Relaxed point defects in Lu5Pt2Sn (I4/mcm)

Each is one defect in a periodic cell, named by the atoms that it adds and removes. Nearby atoms may have rearranged, and its site needn't be the most stable one. Unless it was free, the lattice is the bulk crystal's, which may come from another functional.

One interstitial H atom (HLu10Pt4Sn2), relaxed in r2SCAN with the lattice free:
17
Lattice="-7.5587 0 0 -7.5587 -7.5587 -0.0001 18.8968 18.8968 6.6809" pbc="T T T"
Pt -10.19 -6.506 0.015
Pt -6.411 -4.824 0.01
Lu -11.239 -3.775 0.013
Pt -8.508 -2.727 0.01
Pt -4.729 -1.045 0.015
Lu -7.459 0.004 0.013
Lu -2.486 -1.19 1.892
Lu -4.874 1.198 1.892
Lu -1.078 2.606 1.869
Lu 1.277 4.961 1.869
Sn -3.68 3.783 3.353
Sn 0.099 7.563 3.353
H 3.879 7.563 3.353
Lu 2.684 6.368 4.814
Lu 5.073 8.757 4.814
Lu 8.835 10.165 4.838
Lu 6.481 12.519 4.838
